Relaxed crystal structures

Ta14NbSn (Cmmm), relaxed in r2SCAN:
{"group": "Cmmm", "cell": {"a": 6.614, "b": 9.436, "c": 9.331}, "sites": [["Ta", "2a", 0, 0, 0], ["Ta", "2b", 0.5, 0, 0], ["Ta", "4e", 0.25, 0.25, 0], ["Ta", "4f", 0.25, 0.25, 0.5], ["Ta", "8n", 0, 0.2467, 0.2487], ["Ta", "8o", 0.2615, 0, 0.245], ["Nb", "2c", 0.5, 0, 0.5], ["Sn", "2d", 0, 0, 0.5]]}

Ta2NbHg (P4/nmm), relaxed in r2SCAN:
{"group": "P4/nmm", "origin": 2, "cell": {"a": 3.36, "c": 13.341}, "sites": [["Ta", "2c", 0.25, 0.25, 0.0636], ["Ta", "2c", 0.25, 0.25, 0.8171], ["Nb", "2c", 0.25, 0.25, 0.294], ["Hg", "2c", 0.25, 0.25, 0.5701]]}

HfTa2Hg (P4/nmm), relaxed in r2SCAN:
{"group": "P4/nmm", "origin": 2, "cell": {"a": 3.333, "c": 14.181}, "sites": [["Ta", "2c", 0.25, 0.25, 0.0591], ["Ta", "2c", 0.25, 0.25, 0.8286], ["Hf", "2c", 0.25, 0.25, 0.2948], ["Hg", "2c", 0.25, 0.25, 0.5686]]}

TiTa3Hg (P4/nmm), relaxed in r2SCAN:
{"group": "P4/nmm", "origin": 2, "cell": {"a": 3.305, "c": 16.76}, "sites": [["Ta", "2c", 0.25, 0.25, 0.0498], ["Ta", "2c", 0.25, 0.25, 0.8505], ["Ta", "2c", 0.25, 0.25, 0.2461], ["Ti", "2c", 0.25, 0.25, 0.6617], ["Hg", "2c", 0.25, 0.25, 0.4418]]}

Ta2MoHg (P4/nmm), relaxed in PBEsol:
{"group": "P4/nmm", "origin": 2, "cell": {"a": 3.29, "c": 13.15}, "sites": [["Ta", "2c", 0.25, 0.25, 0.0639], ["Ta", "2c", 0.25, 0.25, 0.8132], ["Mo", "2c", 0.25, 0.25, 0.2926], ["Hg", "2c", 0.25, 0.25, 0.573]]}

Ti8Ta24CuHg7 (P4mm), relaxed in r2SCAN:
{"group": "P4mm", "cell": {"a": 6.635, "c": 16.366}, "sites": [["Ta", "1a", 0, 0, 0.0498], ["Ta", "1b", 0.5, 0.5, 0.0506], ["Ta", "2c", 0.5, 0, 0.0503], ["Ta", "4d", 0.2507, 0.2507, 0.1515], ["Ta", "1a", 0, 0, 0.2499], ["Ta", "1b", 0.5, 0.5, 0.2512], ["Ta", "2c", 0.5, 0, 0.2498], ["Ti", "4d", 0.243, 0.243, 0.3456], ["Cu", "1a", 0, 0, 0.4401], ["Hg", "1b", 0.5, 0.5, 0.4434], ["Hg", "2c", 0.5, 0, 0.4433], ["Hg", "4d", 0.2405, 0.2405, 0.5513], ["Ti", "1a", 0, 0, 0.6577], ["Ti", "1b", 0.5, 0.5, 0.6515], ["Ti", "2c", 0.5, 0, 0.654], ["Ta", "4d", 0.2511, 0.2511, 0.7485], ["Ta", "1a", 0, 0, 0.8473], ["Ta", "1b", 0.5, 0.5, 0.847], ["Ta", "2c", 0.5, 0, 0.8472], ["Ta", "4d", 0.2502, 0.2502, 0.9487]]}

Ti3Ta13Hg4 (Pmm2), relaxed in PBEsol:
{"group": "Pmm2", "cell": {"a": 6.57, "b": 3.291, "c": 16.597}, "sites": [["Ta", "2f", 0.2505, 0.5, 0.0498], ["Ta", "1a", 0, 0, 0.1503], ["Ta", "1c", 0.5, 0, 0.1505], ["Ta", "2f", 0.2479, 0.5, 0.2479], ["Ti", "1a", 0, 0, 0.3399], ["Ta", "1c", 0.5, 0, 0.3372], ["Hg", "2f", 0.2471, 0.5, 0.4456], ["Hg", "1a", 0, 0, 0.5607], ["Hg", "1c", 0.5, 0, 0.5601], ["Ti", "2f", 0.251, 0.5, 0.6636], ["Ta", "1a", 0, 0, 0.7544], ["Ta", "1c", 0.5, 0, 0.7546], ["Ta", "2f", 0.2499, 0.5, 0.8517], ["Ta", "1a", 0, 0, 0.9514], ["Ta", "1c", 0.5, 0, 0.9518]]}

Ti2Ta18Hg3Cd (P4mm), relaxed in r2SCAN:
{"group": "P4mm", "cell": {"a": 4.685, "c": 20.126}, "sites": [["Hg", "2c", 0.5, 0, 0], ["Ti", "1a", 0, 0, 0.0869], ["Ti", "1b", 0.5, 0.5, 0.0868], ["Ta", "2c", 0.5, 0, 0.1624], ["Ta", "1a", 0, 0, 0.2428], ["Ta", "1b", 0.5, 0.5, 0.2428], ["Ta", "2c", 0.5, 0, 0.3261], ["Ta", "1a", 0, 0, 0.4085], ["Ta", "1b", 0.5, 0.5, 0.4085], ["Ta", "2c", 0.5, 0, 0.4901], ["Ta", "1a", 0, 0, 0.5713], ["Ta", "1b", 0.5, 0.5, 0.5714], ["Ta", "2c", 0.5, 0, 0.656], ["Ta", "1a", 0, 0, 0.7374], ["Ta", "1b", 0.5, 0.5, 0.7363], ["Ta", "2c", 0.5, 0, 0.8108], ["Cd", "1a", 0, 0, 0.9071], ["Hg", "1b", 0.5, 0.5, 0.903]]}

Ti3Ta22Hg5 (P4), relaxed in r2SCAN:
{"group": "P4", "cell": {"a": 7.411, "c": 20.08}, "sites": [["Hg", "1a", 0, 0, 0], ["Hg", "4d", 0.4, 0.1994, -0.0007], ["Ti", "1b", 0.5, 0.5, 0.0859], ["Ti", "4d", 0.1, 0.3005, 0.0861], ["Ta", "1a", 0, 0, 0.1618], ["Ta", "4d", 0.3999, 0.2001, 0.1619], ["Ta", "1b", 0.5, 0.5, 0.2422], ["Ta", "4d", 0.1, 0.2999, 0.2423], ["Ta", "1a", 0, 0, 0.3257], ["Ta", "4d", 0.4001, 0.2, 0.3257], ["Ta", "1b", 0.5, 0.5, 0.4083], ["Ta", "4d", 0.0999, 0.3, 0.4083], ["Ta", "1a", 0, 0, 0.4896], ["Ta", "4d", 0.3999, 0.2001, 0.4898], ["Ta", "1b", 0.5, 0.5, 0.5713], ["Ta", "4d", 0.1001, 0.3001, 0.5713], ["Ta", "1a", 0, 0, 0.6558], ["Ta", "4d", 0.3997, 0.1999, 0.6559], ["Ta", "1b", 0.5, 0.5, 0.7362], ["Ta", "4d", 0.0997, 0.2989, 0.7368], ["Ti", "1a", 0, 0, 0.8127], ["Ta", "4d", 0.4018, 0.1996, 0.8113], ["Hg", "1b", 0.5, 0.5, 0.904], ["Hg", "4d", 0.0992, 0.297, 0.9027]]}

Hf2Ta13Hg3 (Cmm2), relaxed in r2SCAN:
{"group": "Cmm2", "cell": {"a": 14.116, "b": 4.705, "c": 20.527}, "sites": [["Hg", "2a", 0, 0, 0], ["Hg", "4d", 0.3336, 0, 0.0009], ["Hf", "2b", 0, 0.5, 0.0957], ["Hf", "4d", 0.1664, 0, 0.0955], ["Ta", "2a", 0, 0, 0.1811], ["Ta", "4d", 0.3331, 0, 0.181], ["Ta", "2b", 0, 0.5, 0.2581], ["Ta", "4d", 0.1666, 0, 0.2582], ["Ta", "2a", 0, 0, 0.3396], ["Ta", "4d", 0.3333, 0, 0.3391], ["Ta", "2b", 0, 0.5, 0.4199], ["Ta", "4d", 0.1668, 0, 0.4199], ["Ta", "2a", 0, 0, 0.4983], ["Ta", "4d", 0.3334, 0, 0.4987], ["Ta", "2b", 0, 0.5, 0.5785], ["Ta", "4d", 0.167, 0, 0.5779], ["Ta", "2a", 0, 0, 0.6601], ["Ta", "4d", 0.3332, 0, 0.6607], ["Ta", "2b", 0, 0.5, 0.7384], ["Ta", "4d", 0.1672, 0, 0.7389], ["Hf", "2a", 0, 0, 0.8203], ["Ta", "4d", 0.3332, 0, 0.8125], ["Hg", "2b", 0, 0.5, 0.9078], ["Hg", "4d", 0.1706, 0, 0.9055]]}

Ti3Ta18Nb3Hg5Cd (Cmm2), relaxed in r2SCAN:
{"group": "Cmm2", "cell": {"a": 14.097, "b": 4.7, "c": 16.753}, "sites": [["Cd", "2b", 0, 0.5, 0.9941], ["Hg", "4d", 0.1639, 0, 0.9997], ["Ti", "2a", 0, 0, 0.1039], ["Ti", "4d", 0.3327, 0, 0.1028], ["Ta", "2b", 0, 0.5, 0.1912], ["Ta", "4d", 0.167, 0, 0.1931], ["Ta", "2a", 0, 0, 0.289], ["Ta", "4d", 0.3335, 0, 0.2894], ["Ta", "2b", 0, 0.5, 0.389], ["Ta", "4d", 0.1667, 0, 0.3889], ["Ta", "2a", 0, 0, 0.4857], ["Ta", "4d", 0.3333, 0, 0.4858], ["Ta", "2b", 0, 0.5, 0.5864], ["Ta", "4d", 0.1667, 0, 0.5863], ["Ta", "2a", 0, 0, 0.6832], ["Ta", "4d", 0.3333, 0, 0.6831], ["Nb", "2b", 0, 0.5, 0.7733], ["Nb", "4d", 0.1668, 0, 0.7732], ["Hg", "2a", 0, 0, 0.8829], ["Hg", "4d", 0.3324, 0, 0.8842]]}

Ti3Ta18Nb3Hg5Cd (Cmm2), relaxed in r2SCAN:
{"group": "Cmm2", "cell": {"a": 10.156, "b": 4.678, "c": 23.414}, "sites": [["Hg", "2b", 0, 0.5, 0], ["Hg", "4d", 0.1682, 0, 0.0012], ["Ti", "2a", 0, 0, 0.0995], ["Ti", "4d", 0.3362, 0, 0.1022], ["Ta", "2b", 0, 0.5, 0.196], ["Ta", "4d", 0.1669, 0, 0.1944], ["Ta", "2a", 0, 0, 0.2931], ["Ta", "4d", 0.3327, 0, 0.2928], ["Ta", "2b", 0, 0.5, 0.3914], ["Ta", "4d", 0.1668, 0, 0.3917], ["Ta", "2a", 0, 0, 0.4902], ["Ta", "4d", 0.3334, 0, 0.4901], ["Ta", "2b", 0, 0.5, 0.5886], ["Ta", "4d", 0.1665, 0, 0.5888], ["Ta", "2a", 0, 0, 0.6866], ["Ta", "4d", 0.3331, 0, 0.6867], ["Nb", "2b", 0, 0.5, 0.783], ["Nb", "4d", 0.1657, 0, 0.7831], ["Cd", "2a", 0, 0, 0.891], ["Hg", "4d", 0.3345, 0, 0.8859]]}

Ti3Ta18Nb3Hg5Cd (Cm), relaxed in r2SCAN:
{"group": "Cm", "cell": {"a": 4.689, "b": 10.134, "c": 23.417, "beta": 88.84}, "sites": [["Hg", "2a", 0.619, 0, 0.0005], ["Hg", "4b", 0.1205, 0.168, -0.0002], ["Ti", "2a", 0.0651, 0, 0.0987], ["Ti", "4b", 0.0644, 0.3355, 0.1018], ["Ta", "2a", 0.552, 0, 0.1954], ["Ta", "4b", 0.0522, 0.1666, 0.1938], ["Ta", "2a", 0.0424, 0, 0.2927], ["Ta", "4b", 0.0423, 0.3328, 0.2923], ["Ta", "2a", 0.533, 0, 0.3906], ["Ta", "4b", 0.0329, 0.167, 0.3911], ["Ta", "2a", 0.0209, 0, 0.4894], ["Ta", "4b", 0.0209, 0.3335, 0.4893], ["Ta", "2a", 0.5108, 0, 0.588], ["Ta", "4b", 0.011, 0.1666, 0.588], ["Ta", "2a", 0.0015, 0, 0.6859], ["Ta", "4b", 0.0015, 0.333, 0.686], ["Nb", "2a", 0.4941, 0, 0.7821], ["Nb", "4b", -0.0074, 0.1659, 0.7824], ["Cd", "2a", -0.0479, 0, 0.89], ["Hg", "4b", -0.0488, 0.335, 0.8855]]}
